Relaxed structures from a DFT study of a regular Si-Si bond near the interface of SiO2 on Si(001) under 1.5% biaxial tension

They can include metastable forms and reference structures, such as a clean host or a free molecule. Learned potentials proposed many of the starting structures, and made any amorphous part.

A periodic cell (H6O69Si133, charge +1, net moment 1 μB), relaxed in r2SCAN:
208
Lattice="11.0519 0 0 0 11.0519 0 0.5807 0.1501 29.684" pbc="T T T"
O 2.85 8.316 0.163
O 8.449 2.737 0.263
Si 4.456 4.175 0.628
Si 1.689 7.213 0.591
Si 3.979 9.446 0.615
Si 1.309 1.271 0.687
Si 7.579 7.493 0.74
Si 9.288 9.24 0.7
Si 7.354 1.596 0.751
Si 9.568 3.814 0.838
Si 2.87 5.503 1.841
Si 8.44 5.597 1.948
Si 0.087 8.33 1.945
Si 5.67 8.325 1.909
Si 2.864 0.019 1.959
Si 5.754 2.812 2.037
Si 0.062 2.639 2.144
Si 8.425 11.004 2.058
Si 4.293 6.87 3.227
Si 4.291 1.397 3.288
Si 1.511 4.141 3.278
Si 9.86 6.885 3.334
Si 1.471 9.701 3.313
Si 7.078 4.224 3.361
Si 6.951 9.706 3.359
Si 9.778 1.28 3.464
Si 2.9 2.773 4.647
Si 2.898 8.273 4.6
Si 8.406 8.285 4.646
Si 5.621 0.034 4.713
Si 8.419 2.773 4.709
Si 0.167 5.507 4.687
Si 5.642 5.551 4.685
Si 0.14 11.004 4.773
Si 1.522 1.391 6.024
Si 7.021 1.406 6.042
Si 9.827 4.133 6.031
Si 4.271 4.153 6.011
Si 1.542 6.907 6.002
Si 7.034 6.923 6.02
Si 9.774 9.635 6.049
Si 4.243 9.661 6
Si 5.649 2.783 7.382
Si 11.194 2.753 7.396
Si 2.905 5.531 7.382
Si 8.425 5.519 7.358
Si 5.643 8.305 7.37
Si 11.187 8.26 7.367
Si 2.883 11.045 7.37
Si 8.408 11.057 7.386
Si 4.261 1.393 8.693
Si 9.796 1.378 8.741
Si 1.526 4.137 8.722
Si 7.046 4.154 8.719
Si 4.281 6.919 8.734
Si 9.809 6.884 8.705
Si 1.494 9.664 8.709
Si 7.012 9.689 8.724
Si 8.41 8.269 10.027
Si 2.915 2.761 10.076
Si 8.411 2.771 10.095
Si 5.679 5.533 10.079
Si 11.188 5.503 10.063
Si 2.881 8.305 10.079
Si 11.182 11.033 10.081
Si 5.624 11.091 10.061
Si 1.537 1.369 11.405
Si 6.974 1.42 11.427
Si 4.306 4.149 11.423
Si 9.813 4.15 11.434
Si 1.516 6.876 11.4
Si 7.06 6.914 11.423
Si 9.767 9.633 11.38
Si 4.244 9.731 11.413
Si 11.221 2.744 12.733
Si 11.127 8.209 12.715
Si 5.652 8.342 12.693
Si 8.335 11.006 12.676
Si 2.944 5.532 12.761
Si 8.442 5.534 12.809
Si 2.886 11.084 12.838
Si 5.646 2.815 12.866
Si 9.735 1.333 13.916
Si 1.446 9.575 14.007
Si 1.576 4.121 14.08
Si 4.325 6.995 14.062
Si 6.983 9.672 14.104
Si 7.068 4.218 14.216
Si 9.809 6.892 14.2
Si 4.263 1.438 14.25
Si 11.031 10.917 15.233
Si 8.516 2.711 15.382
Si 2.848 8.286 15.389
Si 11.267 5.457 15.451
Si 5.822 5.843 15.501
Si 8.377 8.325 15.48
Si 5.668 11.068 15.524
Si 3.081 3.035 15.609
O 1.048 0.911 15.911
Si 10.27 3.684 16.632
Si 4.256 4.711 16.718
Si 4.084 9.757 16.718
Si 9.52 9.912 16.74
Si 7.384 1.166 16.758
Si 1.804 6.646 16.752
Si 0.83 2.028 17.067
O 2.344 2.636 17.071
Si 7.01 7.236 17.063
O 3.038 5.688 17.273
O 8.465 11.074 17.261
H 3.18 10.685 17.459
O 6.856 2.054 18.023
O 5.082 4.057 17.961
H 9.865 4.062 18.001
O 1.034 7.295 18.034
O 10.125 9.117 18.042
Si 5.488 8.66 18.192
O 11.388 1.207 18.368
Si 6.404 3.467 18.681
O 7.638 4.537 18.669
O 9.656 6.555 18.745
Si 10.73 7.787 18.766
Si 8.083 6.101 18.922
O 6.1 9.953 19.022
O 4.904 7.628 19.335
Si 11.129 1.211 19.963
O 5.95 3.162 20.184
O 9.532 1.155 20.301
O 11.148 8.246 20.259
O 0.753 2.57 20.495
O 7.81 6.366 20.512
Si 5.798 10.532 20.517
O 4.841 0.78 20.563
O 0.721 10.889 20.56
O 3.358 2.911 20.792
Si 4.684 7.783 20.942
Si 4.84 2.337 21.021
O 1.741 4.981 21.105
O 7.216 10.988 21.12
O 3.154 7.345 21.25
Si 11.102 9.558 21.213
Si 1.891 3.357 21.33
O 5.045 9.328 21.323
Si 8.76 0.244 21.415
O 9.54 9.88 21.514
O 5.642 6.809 21.8
Si 2.431 6.122 22.034
Si 7.121 6.183 21.975
O 7.064 4.625 22.446
O 5.333 2.536 22.553
O 0.819 9.233 22.59
O 8.848 1.031 22.813
O 3.578 5.311 22.843
O 1.626 2.911 22.857
O 1.395 6.729 23.114
O 7.879 7.032 23.13
Si 6.302 3.533 23.389
H 2.072 3.37 23.577
Si 0.714 8.07 23.707
O 10.231 7.745 24.018
O 7.31 2.595 24.246
Si 8.216 1.247 24.273
O 5.398 4.38 24.436
Si 4.01 5.193 24.384
Si 8.761 7.302 24.46
O 7.352 10.963 24.675
O 2.794 4.332 25.045
O 4.178 6.66 25.032
O 1.422 8.56 25.065
O 9.47 1.493 25.273
O 8.858 5.901 25.293
O 8.153 8.509 25.38
O 5.622 8.903 25.439
H 2.878 10.606 25.451
Si 7.049 9.679 25.635
O 0.812 2.746 25.872
Si 4.701 7.74 26.123
Si 2.24 9.471 26.125
Si 2.092 3.629 26.32
Si 10.373 2.273 26.356
O 9.58 3.655 26.729
Si 9.143 5.228 26.737
O 3.405 8.497 26.757
O 3.217 2.69 27.005
O 5.446 4.17 27.132
O 7.033 10.324 27.137
O 5.561 6.87 27.213
O 1.218 10.071 27.249
O 1.669 4.818 27.322
O 10.36 6.08 27.434
O 10.624 1.177 27.547
O 5.446 1.455 27.453
O 7.766 5.364 27.578
Si 4.667 2.855 27.696
Si 6.171 5.476 27.79
Si 6.248 0.234 28.174
Si 11.275 10.896 28.228
Si 0.614 5.585 28.264
O 10.143 9.876 28.819
O 1.429 6.795 28.976
H 7.866 7.395 28.994
O 5.198 10.35 28.993
O 7.325 0.947 29.152
O 4.479 3.168 29.283
O 11.114 4.509 29.333
H 2.427 2.327 29.353
O 5.88 5.408 29.397
O 1.009 0.291 29.573

A periodic cell (H6O69Si133, charge +2), relaxed in r2SCAN:
208
Lattice="11.0519 0 0 0 11.0519 0 0.5807 0.1501 29.684" pbc="T T T"
O 2.848 8.298 0.157
O 8.451 2.717 0.257
Si 4.456 4.157 0.602
Si 1.687 7.193 0.57
Si 3.979 9.427 0.596
Si 1.307 1.248 0.663
Si 7.354 1.576 0.729
Si 7.578 7.468 0.719
Si 9.284 9.219 0.676
Si 9.572 3.795 0.819
Si 2.871 5.483 1.831
Si 8.439 5.576 1.937
Si 0.085 8.313 1.933
Si 5.673 8.301 1.897
Si 2.863 11.052 1.946
Si 5.752 2.792 2.023
Si 8.425 10.98 2.046
Si 0.07 2.618 2.13
Si 4.292 6.851 3.21
Si 4.292 1.376 3.271
Si 1.513 4.122 3.263
Si 7.075 4.203 3.344
Si 9.859 6.866 3.319
Si 1.471 9.681 3.296
Si 6.951 9.684 3.345
Si 9.778 1.262 3.444
Si 2.903 2.75 4.638
Si 2.9 8.251 4.592
Si 8.409 8.262 4.639
Si 8.419 2.75 4.7
Si 0.169 5.485 4.676
Si 5.644 5.53 4.676
Si 5.623 11.064 4.703
Si 0.142 10.982 4.762
Si 1.519 1.373 6.01
Si 7.019 1.386 6.029
Si 4.269 4.135 5.999
Si 9.824 4.116 6.016
Si 1.539 6.888 5.989
Si 7.03 6.907 6.009
Si 4.24 9.644 5.988
Si 9.772 9.618 6.037
Si 11.192 2.732 7.387
Si 5.651 2.76 7.376
Si 2.905 5.509 7.376
Si 8.424 5.498 7.35
Si 11.191 8.239 7.361
Si 5.641 8.286 7.364
Si 2.882 11.024 7.363
Si 8.408 11.035 7.38
Si 4.252 1.381 8.684
Si 9.787 1.366 8.73
Si 1.516 4.123 8.711
Si 7.038 4.143 8.709
Si 4.272 6.908 8.724
Si 9.799 6.872 8.694
Si 1.487 9.653 8.7
Si 7.003 9.676 8.715
Si 8.405 8.254 10.022
Si 2.91 2.746 10.071
Si 8.406 2.755 10.091
Si 5.674 5.518 10.072
Si 11.183 5.486 10.057
Si 2.876 8.289 10.073
Si 11.176 11.018 10.075
Si 5.62 11.075 10.058
Si 1.521 1.363 11.395
Si 6.958 1.419 11.421
Si 4.291 4.144 11.414
Si 9.795 4.145 11.427
Si 1.499 6.87 11.39
Si 7.045 6.907 11.414
Si 9.751 9.629 11.371
Si 4.228 9.724 11.405
Si 11.213 2.734 12.731
Si 11.113 8.201 12.707
Si 5.642 8.332 12.688
Si 8.321 10.998 12.672
Si 2.93 5.526 12.753
Si 8.43 5.526 12.806
Si 2.874 11.076 12.832
Si 5.632 2.809 12.862
Si 9.707 1.343 13.908
Si 1.422 9.576 13.995
Si 1.555 4.127 14.072
Si 4.301 6.995 14.055
Si 6.962 9.671 14.099
Si 4.242 1.438 14.243
Si 7.046 4.22 14.211
Si 9.79 6.892 14.193
Si 11.009 10.918 15.223
Si 8.496 2.714 15.382
Si 11.245 5.454 15.448
Si 2.829 8.289 15.382
Si 5.805 5.845 15.493
Si 8.356 8.32 15.472
Si 5.645 11.064 15.518
Si 3.061 3.033 15.603
O 1.025 0.916 15.891
Si 10.253 3.683 16.634
Si 4.235 4.714 16.719
Si 1.781 6.65 16.746
Si 4.062 9.757 16.715
Si 9.496 9.911 16.741
Si 7.359 1.166 16.754
Si 0.811 2.021 17.064
O 2.326 2.631 17.06
Si 6.991 7.234 17.06
O 8.44 11.073 17.248
O 3.017 5.691 17.26
H 3.155 10.687 17.448
O 6.828 2.055 18.011
O 5.063 4.062 17.954
H 9.85 4.064 18.001
O 1.013 7.302 18.022
O 10.105 9.118 18.035
Si 5.47 8.659 18.192
O 11.37 1.187 18.352
Si 6.384 3.468 18.679
O 7.619 4.535 18.65
O 9.637 6.555 18.727
Si 10.711 7.787 18.764
Si 8.069 6.095 18.92
O 6.08 9.954 19.009
O 4.892 7.621 19.326
Si 11.118 1.2 19.954
O 5.934 3.162 20.179
O 9.521 1.144 20.289
O 11.13 8.242 20.254
O 0.746 2.564 20.466
O 7.798 6.357 20.504
Si 5.787 10.527 20.512
O 0.714 10.88 20.55
O 4.833 0.776 20.555
O 3.346 2.903 20.787
Si 4.672 7.775 20.937
Si 4.828 2.332 21.02
O 1.73 4.973 21.089
O 7.21 10.973 21.105
O 3.142 7.335 21.237
Si 11.096 9.554 21.214
Si 1.876 3.349 21.316
O 5.033 9.32 21.311
Si 8.751 0.238 21.409
O 9.536 9.878 21.52
O 5.633 6.801 21.791
Si 2.421 6.11 22.022
Si 7.11 6.173 21.971
O 7.055 4.615 22.438
O 5.327 2.526 22.549
O 0.82 9.223 22.583
O 8.829 1.036 22.8
O 1.598 2.901 22.838
O 3.571 5.299 22.827
O 1.388 6.715 23.104
O 7.873 7.023 23.121
Si 6.296 3.524 23.385
H 2.048 3.352 23.56
Si 0.71 8.058 23.699
O 10.226 7.734 24.008
O 7.299 2.588 24.249
Si 8.203 1.238 24.265
O 5.391 4.374 24.428
Si 3.999 5.181 24.368
Si 8.758 7.29 24.449
O 7.342 10.95 24.661
O 2.786 4.312 25.026
O 4.161 6.646 25.023
O 1.418 8.544 25.059
O 9.459 1.475 25.266
O 8.855 5.888 25.282
O 8.149 8.496 25.371
O 5.617 8.886 25.422
H 2.873 10.596 25.436
Si 7.043 9.662 25.616
O 0.805 2.726 25.858
Si 4.694 7.727 26.107
Si 2.239 9.459 26.111
Si 10.366 2.257 26.342
Si 2.086 3.61 26.3
O 9.577 3.641 26.721
Si 9.138 5.213 26.722
O 3.405 8.489 26.75
O 3.21 2.673 26.992
O 5.442 4.152 27.121
O 7.029 10.305 27.122
O 5.555 6.856 27.199
O 1.22 10.059 27.242
O 1.664 4.801 27.304
O 5.443 1.438 27.443
O 10.351 6.064 27.429
O 10.619 1.165 27.54
O 7.762 5.348 27.568
Si 4.661 2.838 27.677
Si 6.167 5.462 27.769
Si 6.247 0.216 28.154
Si 0.611 5.566 28.243
Si 11.271 10.881 28.209
O 10.138 9.857 28.802
O 1.428 6.776 28.962
H 7.863 7.367 28.975
O 5.201 10.333 28.984
O 7.325 0.926 29.137
H 2.426 2.301 29.327
O 4.473 3.148 29.27
O 11.121 4.493 29.324
O 5.876 5.394 29.382
O 0.994 0.27 29.569

A periodic cell (H6O69Si133), relaxed in r2SCAN:
208
Lattice="11.0519 0 0 0 11.0519 0 0.5807 0.1501 29.684" pbc="T T T"
O 2.876 8.301 0.163
O 8.47 2.725 0.265
Si 4.478 4.186 0.64
Si 1.715 7.202 0.617
Si 4 9.434 0.633
Si 1.331 1.265 0.699
Si 9.312 9.235 0.721
Si 7.373 1.589 0.77
Si 7.608 7.487 0.76
Si 9.588 3.8 0.855
Si 2.897 5.499 1.857
Si 5.694 8.319 1.919
Si 5.778 2.812 2.036
Si 8.471 5.587 1.955
Si 0.115 8.32 1.953
Si 2.883 11.058 1.965
Si 8.448 10.996 2.069
Si 0.081 2.628 2.154
Si 4.317 1.388 3.295
Si 1.543 4.123 3.294
Si 4.327 6.86 3.251
Si 9.889 6.872 3.347
Si 1.499 9.687 3.333
Si 7.11 4.211 3.376
Si 6.979 9.691 3.377
Si 9.816 1.259 3.487
Si 2.928 8.264 4.607
Si 5.648 0.023 4.719
Si 2.935 2.759 4.658
Si 8.452 2.751 4.708
Si 0.196 5.493 4.692
Si 5.676 5.534 4.696
Si 8.436 8.269 4.655
Si 0.183 10.993 4.791
Si 4.309 4.133 6.034
Si 9.866 4.099 6.035
Si 1.573 6.895 6.01
Si 7.073 6.899 6.043
Si 4.277 9.646 6.018
Si 1.583 1.367 6.059
Si 7.053 1.393 6.053
Si 9.804 9.624 6.06
Si 0.185 2.728 7.399
Si 5.689 2.763 7.399
Si 2.937 5.521 7.38
Si 8.46 5.468 7.357
Si 0.162 8.252 7.362
Si 5.679 8.292 7.375
Si 2.954 11.033 7.416
Si 8.438 11.045 7.392
Si 1.574 4.112 8.723
Si 9.846 6.842 8.676
Si 4.316 6.903 8.739
Si 1.523 9.653 8.718
Si 7.045 9.676 8.741
Si 4.365 1.369 8.771
Si 9.832 1.361 8.753
Si 7.089 4.109 8.757
Si 11.228 5.486 10.031
Si 8.422 8.204 9.972
Si 8.468 2.732 10.144
Si 2.969 2.75 10.086
Si 5.707 5.505 10.076
Si 2.913 8.298 10.067
Si 11.199 11.014 10.088
Si 5.758 11.084 10.178
Si 9.812 9.503 11.307
Si 1.553 1.383 11.4
Si 9.838 4.184 11.426
Si 1.583 6.818 11.373
Si 7.06 6.903 11.418
Si 4.251 9.736 11.42
Si 4.383 4.11 11.456
Si 7.208 1.344 11.638
Si 0.276 2.882 12.683
Si 11.19 8.146 12.653
Si 5.596 8.299 12.676
Si 3.007 5.529 12.755
Si 8.454 5.554 12.8
Si 8.495 10.666 12.85
Si 2.879 11.106 12.83
Si 5.74 2.786 12.912
Si 1.32 9.679 13.946
Si 1.652 4.182 14.086
Si 4.245 7.043 14.069
Si 6.891 9.544 14.132
Si 4.27 1.445 14.247
Si 9.803 6.925 14.184
Si 7.095 4.27 14.252
Si 10.381 1.818 14.497
Si 10.25 10.637 14.512
Si 11.283 5.526 15.411
Si 2.748 8.397 15.38
Si 5.731 5.847 15.48
Si 8.243 8.208 15.529
Si 5.681 11.086 15.502
O 0.593 1.716 15.588
Si 8.586 2.923 15.562
Si 3.065 3.004 15.63
Si 9.366 9.911 16.582
Si 7.388 1.238 16.737
Si 4.21 4.702 16.719
Si 1.785 6.699 16.727
Si 4.045 9.834 16.702
Si 10.244 4.023 16.881
Si 0.722 2.296 17.099
O 2.339 2.542 17.087
Si 6.859 7.191 17.089
O 3.002 5.715 17.246
O 8.432 11.105 17.236
H 3.159 10.796 17.423
O 10.259 9.236 17.79
O 6.803 2.086 18.013
O 5.054 4.12 17.993
O 0.981 7.266 18.03
O 11.319 1.227 18.242
H 9.944 4.567 18.207
Si 5.407 8.696 18.186
Si 6.374 3.501 18.689
O 7.615 4.565 18.71
O 9.507 6.788 18.7
Si 10.688 7.912 18.65
Si 7.995 6.162 18.929
O 6.057 9.974 19.015
O 4.832 7.681 19.352
Si 11.101 1.275 19.851
O 11.089 8.394 20.139
O 5.929 3.171 20.192
O 9.515 1.242 20.256
O 0.752 2.646 20.338
O 7.783 6.392 20.536
Si 5.78 10.567 20.505
O 0.707 10.984 20.499
O 4.798 0.797 20.568
O 3.335 2.946 20.794
Si 4.811 2.356 21.022
O 1.728 5.037 21.049
Si 4.662 7.827 20.962
Si 11.084 9.654 21.149
O 7.204 11.06 21.066
Si 1.849 3.408 21.254
O 3.129 7.408 21.285
O 5.064 9.362 21.347
Si 8.741 0.338 21.377
O 9.534 9.985 21.495
O 5.609 6.828 21.808
Si 2.395 6.161 22.017
Si 7.087 6.2 21.991
O 7.029 4.639 22.454
O 0.812 9.272 22.506
O 5.301 2.545 22.556
O 8.798 1.119 22.781
O 1.497 2.957 22.764
O 3.522 5.335 22.835
O 1.327 6.759 23.072
O 7.845 7.04 23.153
Si 6.265 3.547 23.395
H 1.94 3.378 23.509
Si 0.685 8.13 23.647
O 10.194 7.842 23.965
Si 8.191 1.277 24.263
O 7.264 2.613 24.266
O 5.352 4.398 24.426
Si 3.963 5.209 24.373
Si 8.758 7.337 24.457
O 7.35 10.972 24.65
O 2.753 4.336 25.024
O 4.145 6.676 25.018
O 1.416 8.621 24.993
O 9.454 1.521 25.25
O 8.926 5.942 25.286
O 8.137 8.526 25.389
O 5.608 8.916 25.433
H 2.875 10.643 25.445
Si 7.034 9.699 25.631
O 0.804 2.739 25.871
Si 4.678 7.753 26.111
Si 2.22 9.501 26.093
Si 2.081 3.633 26.317
Si 10.357 2.282 26.353
O 9.577 3.675 26.715
Si 9.157 5.254 26.737
O 3.374 8.514 26.725
O 3.221 2.708 26.996
O 5.448 4.177 27.123
O 7.024 10.354 27.122
O 5.53 6.877 27.199
O 1.184 10.084 27.208
O 1.658 4.828 27.308
O 10.593 1.176 27.533
O 5.44 1.463 27.472
O 7.755 5.399 27.53
O 10.362 6.087 27.469
Si 4.667 2.869 27.704
Si 6.163 5.49 27.781
Si 6.25 0.243 28.192
Si 11.267 10.905 28.223
Si 0.622 5.579 28.288
O 10.155 9.879 28.832
O 1.451 6.777 28.997
H 7.897 7.392 29.011
O 5.214 10.339 29
O 7.337 0.947 29.159
O 4.483 3.193 29.284
O 11.134 4.48 29.334
H 2.463 2.333 29.383
O 5.894 5.416 29.387
O 1.036 0.312 29.536
